Relaxed crystal structures

CsFeCrF6 (Imma), relaxed in r2SCAN+U:
{"group": "Imma", "cell": {"a": 7.405, "b": 7.305, "c": 10.493}, "sites": [["Cs", "4e", 0, 0.25, 0.6213], ["Fe", "4a", 0, 0, 0], ["Cr", "4c", 0.25, 0.25, 0.25], ["F", "4e", 0, 0.25, 0.3021], ["F", "4e", 0, 0.25, 0.9217], ["F", "16j", 0.2107, 0.0643, 0.1262]]}

FeF3 (Pnma), relaxed in r2SCAN+U:
{"group": "Pnma", "cell": {"a": 5.377, "b": 7.492, "c": 5.208}, "sites": [["Fe", "4b", 0, 0, 0.5], ["F", "4c", 0.4844, 0.25, 0.0902], ["F", "8d", 0.2934, 0.0449, 0.7036]]}

CoFeF6 (P21/c), relaxed in r2SCAN+U:
{"group": "P2_1/c", "cell": {"a": 7.42, "b": 5.154, "c": 5.324, "beta": 89.93}, "sites": [["Fe", "2a", 0, 0, 0], ["Co", "2b", 0.5, 0, 0], ["F", "4e", 0.0495, 0.1956, 0.3006], ["F", "4e", 0.4529, 0.2018, 0.2802], ["F", "4e", 0.2506, 0.9014, 0.9798]]}

CoFeF6 (P21/c), relaxed in PBE+U:
{"group": "P2_1/c", "cell": {"a": 7.611, "b": 5.307, "c": 5.457, "beta": 91.36}, "sites": [["Fe", "2a", 0, 0, 0], ["Co", "2b", 0.5, 0, 0], ["F", "4e", 0.0406, 0.2085, 0.2905], ["F", "4e", 0.4602, 0.266, 0.2159], ["F", "4e", 0.2501, 0.9191, 0.9969]]}

CoFeF6 (P-1), relaxed in r2SCAN+U:
{"group": "P-1", "cell": {"a": 5.103, "b": 5.357, "c": 7.417, "alpha": 90.44, "beta": 90.61, "gamma": 90.15}, "sites": [["Co", "1a", 0, 0, 0], ["Co", "1b", 0, 0, 0.5], ["Fe", "1e", 0.5, 0.5, 0], ["Fe", "1h", 0.5, 0.5, 0.5], ["F", "2i", 0.0934, 0.978, 0.2469], ["F", "2i", 0.198, 0.7011, 0.9497], ["F", "2i", 0.2, 0.7037, 0.548], ["F", "2i", 0.293, 0.2006, 0.5459], ["F", "2i", 0.2996, 0.2008, 0.949], ["F", "2i", 0.4002, 0.4824, 0.2508]]}
